Relaxed structures: Fd-3m TiW(111) [bcc (111)] on Pnnm InS(010)

2 cells of TiW(111) on 2 of InS(010), with [10-1] along [100]; the film is strained by +1.8% and +0.1% in the plane and −1.0% along its normal. The learned potential PET-MAD placed the film on the substrate, for up to three pairs of terminations. DFT then relaxed up to 6 Å on each side of the interface, with the rest of the substrate held and the rest of the film rigid, and the same atoms of each slab alone.

The interface (20 In, 20 S, 16 Ti and 16 W atoms), relaxed in r2SCAN+rVV10:
72
Lattice="0 4.4877 0 -7.9088 0 0 0 0 53.76" pbc="T T F"
S -5.947 1.84 6.767
S -1.993 1.84 6.767
In -3.974 0.785 7.751
In -0.019 0.785 7.751
In -7.908 3.924 10.178
In -3.953 3.924 10.178
S -5.932 2.329 10.514
S -1.977 2.329 10.514
S -3.954 0.085 12.61
S 0 0.085 12.61
In -5.932 1.684 12.971
In -1.977 1.684 12.971
In -5.932 2.804 15.521
In -1.977 2.804 15.521
S -3.954 4.403 15.882
S 0 4.403 15.882
S -5.932 2.159 17.96
S -1.977 2.159 17.96
In -3.954 0.56 18.321
In 0 0.56 18.321
In -3.954 3.928 20.871
In 0 3.928 20.871
S -5.932 2.328 21.232
S -1.977 2.328 21.232
S -3.954 0.085 23.31
S 0 0.085 23.31
In -5.932 1.684 23.671
In -1.977 1.684 23.671
In -5.932 2.804 26.221
In -1.977 2.804 26.221
S -3.954 4.403 26.582
S 0 4.403 26.582
S -1.965 1.974 28.698
S -5.91 2.158 28.679
In -4.163 0.327 29.112
In -7.808 0.463 29.063
In -2.268 3.5 30.78
In -6.929 3.829 31.557
S -3.979 1.891 32.483
S -0.734 1.351 33.145
Ti -6.286 1.695 33.528
Ti -2.626 4.311 33.484
Ti -7.798 3.939 34.485
Ti -3.864 1.913 34.807
W -1.219 1.826 35.447
W -5.257 4.123 35.526
W -6.517 1.814 36.317
W -2.553 4.098 36.29
Ti -7.828 4.068 37.268
Ti -3.887 1.844 37.354
Ti -1.246 1.84 38.147
Ti -5.204 4.085 38.152
W -6.526 1.836 39.046
W -2.572 4.08 39.046
W -3.89 1.836 39.953
W -7.844 4.08 39.953
Ti -1.254 1.836 40.859
Ti -5.208 4.08 40.859
Ti -6.526 1.836 41.765
Ti -2.572 4.08 41.765
W -3.894 1.835 42.658
W -7.848 4.078 42.658
W -1.258 1.834 43.558
W -5.213 4.078 43.558
Ti -6.531 1.835 44.483
Ti -2.577 4.079 44.483
Ti -3.891 1.835 45.442
Ti -7.846 4.079 45.442
W -1.266 1.833 46.195
W -5.221 4.077 46.195
W -6.554 1.832 46.976
W -2.6 4.076 46.976

The strained slab of Fd-3m TiW(111) [bcc (111)] alone (16 Ti and 16 W atoms), relaxed in r2SCAN+rVV10:
32
Lattice="0 4.4877 0 -7.9088 0 0 0 0 26.88" pbc="T T F"
Ti -6.405 1.859 6.837
Ti -2.447 4.101 6.837
Ti -3.811 1.855 7.769
Ti -7.764 4.099 7.771
W -1.197 1.855 8.483
W -5.15 4.098 8.483
W -6.469 1.856 9.39
W -2.515 4.1 9.39
Ti -3.844 1.856 10.365
Ti -7.798 4.1 10.365
Ti -1.2 1.856 11.198
Ti -5.154 4.099 11.198
W -6.476 1.856 12.119
W -2.522 4.1 12.119
W -3.84 1.856 13.025
W -7.794 4.1 13.025
Ti -1.203 1.856 13.932
Ti -5.158 4.1 13.932
Ti -6.476 1.856 14.838
Ti -2.522 4.1 14.838
W -3.844 1.854 15.731
W -7.798 4.098 15.731
W -1.208 1.854 16.631
W -5.162 4.098 16.631
Ti -6.481 1.855 17.556
Ti -2.526 4.099 17.556
Ti -3.841 1.855 18.515
Ti -7.795 4.099 18.515
W -1.216 1.853 19.268
W -5.171 4.096 19.268
W -6.504 1.852 20.049
W -2.55 4.095 20.049

The interface (20 In, 20 S, 16 Ti and 16 W atoms), relaxed in r2SCAN+rVV10:
72
Lattice="0 4.4877 0 -7.9088 0 0 0 0 53.76" pbc="T T F"
S -5.947 1.84 6.705
S -1.993 1.84 6.705
In -3.974 0.785 7.689
In -0.019 0.785 7.689
In -7.908 3.924 10.116
In -3.953 3.924 10.116
S -5.932 2.329 10.451
S -1.977 2.329 10.451
S -3.954 0.085 12.548
S 0 0.085 12.548
In -5.932 1.684 12.909
In -1.977 1.684 12.909
In -5.932 2.804 15.459
In -1.977 2.804 15.459
S -3.954 4.403 15.819
S 0 4.403 15.819
S -5.932 2.159 17.898
S -1.977 2.159 17.898
In -3.954 0.56 18.258
In 0 0.56 18.258
In -3.954 3.928 20.809
In 0 3.928 20.809
S -5.932 2.328 21.169
S -1.977 2.328 21.169
S -3.954 0.085 23.248
S 0 0.085 23.248
In -5.932 1.684 23.608
In -1.977 1.684 23.608
In -5.932 2.804 26.159
In -1.977 2.804 26.159
S -3.954 4.403 26.519
S 0 4.403 26.519
S -1.966 1.995 28.637
S -5.919 2.168 28.619
In -4.165 0.358 29.015
In -7.828 0.477 29
In -2.453 3.47 30.748
In -7.161 3.816 31.524
S -4 1.765 32.374
S -0.664 1.327 33.066
Ti -6.27 1.952 33.504
Ti -2.554 4.371 33.455
W -7.656 4.131 34.573
W -3.793 2.045 34.727
W -1.131 2.025 35.373
W -5.109 4.244 35.436
Ti -2.479 4.28 36.246
Ti -6.408 1.973 36.264
Ti -7.759 4.247 37.215
Ti -3.778 2.023 37.325
W -1.146 2.026 38.14
W -5.127 4.26 38.156
W -6.447 2.026 39.021
W -2.493 4.269 39.021
Ti -3.811 2.026 39.927
Ti -7.765 4.269 39.927
Ti -1.175 2.026 40.834
Ti -5.129 4.269 40.834
W -6.447 2.026 41.74
W -2.493 4.269 41.74
W -3.812 2.026 42.643
W -7.766 4.269 42.643
Ti -1.176 2.026 43.524
Ti -5.131 4.27 43.524
Ti -6.454 2.027 44.461
Ti -2.499 4.271 44.461
W -3.817 2.023 45.425
W -7.772 4.267 45.425
W -1.186 2.02 46.107
W -5.141 4.264 46.107
Ti -6.467 2.027 47.093
Ti -2.513 4.271 47.093

The strained slab of Fd-3m TiW(111) [bcc (111)] alone (16 Ti and 16 W atoms), relaxed in r2SCAN+rVV10:
32
Lattice="0 4.4877 0 -7.9088 0 0 0 0 26.88" pbc="T T F"
Ti -6.361 2.033 6.767
Ti -2.406 4.275 6.768
W -3.746 2.03 7.739
W -7.7 4.274 7.739
W -1.12 2.03 8.418
W -5.074 4.274 8.418
Ti -6.394 2.03 9.349
Ti -2.44 4.274 9.349
Ti -3.772 2.03 10.28
Ti -7.726 4.274 10.28
W -1.133 2.03 11.173
W -5.087 4.274 11.173
W -6.423 2.031 12.081
W -2.469 4.275 12.081
Ti -3.787 2.031 12.988
Ti -7.741 4.275 12.988
Ti -1.151 2.031 13.894
Ti -5.105 4.275 13.894
W -6.423 2.031 14.801
W -2.469 4.275 14.801
W -3.788 2.031 15.704
W -7.742 4.275 15.704
Ti -1.153 2.031 16.585
Ti -5.107 4.275 16.585
Ti -6.43 2.033 17.522
Ti -2.475 4.277 17.522
W -3.794 2.029 18.485
W -7.748 4.272 18.485
W -1.162 2.025 19.167
W -5.117 4.269 19.167
Ti -6.443 2.032 20.154
Ti -2.489 4.276 20.154

The interface (20 In, 20 S, 16 Ti and 16 W atoms), relaxed in r2SCAN+rVV10:
72
Lattice="0 4.4877 0 -7.9088 0 0 0 0 53.76" pbc="T T F"
S -5.947 1.84 6.788
S -1.993 1.84 6.788
In -3.974 0.785 7.772
In -0.019 0.785 7.772
In -7.908 3.924 10.199
In -3.953 3.924 10.199
S -5.932 2.329 10.534
S -1.977 2.329 10.534
S -3.954 0.085 12.631
S 0 0.085 12.631
In -5.932 1.684 12.992
In -1.977 1.684 12.992
In -5.932 2.804 15.542
In -1.977 2.804 15.542
S -3.954 4.403 15.902
S 0 4.403 15.902
S -5.932 2.159 17.981
S -1.977 2.159 17.981
In -3.954 0.56 18.342
In 0 0.56 18.342
In -3.954 3.928 20.892
In 0 3.928 20.892
S -5.932 2.328 21.253
S -1.977 2.328 21.253
S -3.954 0.085 23.331
S 0 0.085 23.331
In -5.932 1.684 23.692
In -1.977 1.684 23.692
In -5.932 2.804 26.242
In -1.977 2.804 26.242
S -3.954 4.403 26.602
S 0 4.403 26.602
S -5.894 2.135 28.594
S -1.998 2.171 28.758
In -7.903 0.585 29.015
In -3.946 0.466 29.122
S -5.882 2.386 31.479
In -7.624 0.001 31.751
In -4.15 0.06 32.1
S -1.666 2.32 32.9
W -1.791 0.078 33.758
W -5.925 2.334 33.763
W -3.431 2.326 34.548
W -7.136 0.088 34.598
Ti -0.598 2.325 35.237
Ti -4.573 0.083 35.321
Ti -1.926 0.08 36.275
Ti -5.904 2.329 36.385
W -3.284 2.325 37.192
W -7.224 0.084 37.257
W -4.605 0.082 38.097
W -0.651 2.325 38.091
Ti -1.995 0.082 39.005
Ti -5.95 2.325 39.005
Ti -7.268 0.082 39.911
Ti -3.314 2.325 39.911
W -4.632 0.082 40.818
W -0.677 2.325 40.818
W -1.995 0.082 41.724
W -5.95 2.325 41.724
Ti -7.271 0.082 42.616
Ti -3.317 2.326 42.616
Ti -4.639 0.082 43.514
Ti -0.684 2.326 43.514
W -2.007 0.082 44.452
W -5.961 2.326 44.452
W -7.275 0.083 45.402
W -3.321 2.326 45.402
Ti -4.651 0.081 46.14
Ti -0.697 2.325 46.14
Ti -2.036 0.082 47.006
Ti -5.99 2.326 47.006

The strained slab of Fd-3m TiW(111) [bcc (111)] alone (16 Ti and 16 W atoms), relaxed in r2SCAN+rVV10:
32
Lattice="0 4.4877 0 -7.9088 0 0 0 0 26.88" pbc="T T F"
W -1.906 0.099 6.916
W -5.86 2.343 6.916
W -7.165 0.099 7.621
W -3.211 2.343 7.621
Ti -4.521 0.099 8.277
Ti -0.567 2.343 8.277
Ti -1.891 0.099 9.346
Ti -5.846 2.343 9.346
W -7.171 0.099 10.237
W -3.217 2.343 10.237
W -4.543 0.1 11.09
W -0.589 2.344 11.09
Ti -1.916 0.1 12.003
Ti -5.87 2.344 12.003
Ti -7.189 0.1 12.909
Ti -3.234 2.344 12.909
W -4.552 0.1 13.816
W -0.598 2.344 13.816
W -1.916 0.1 14.722
W -5.87 2.344 14.722
Ti -7.192 0.101 15.614
Ti -3.237 2.344 15.614
Ti -4.559 0.101 16.511
Ti -0.605 2.345 16.511
W -1.927 0.1 17.45
W -5.882 2.344 17.45
W -7.196 0.101 18.4
W -3.241 2.345 18.4
Ti -4.572 0.1 19.138
Ti -0.617 2.343 19.138
Ti -1.956 0.1 20.003
Ti -5.911 2.344 20.003
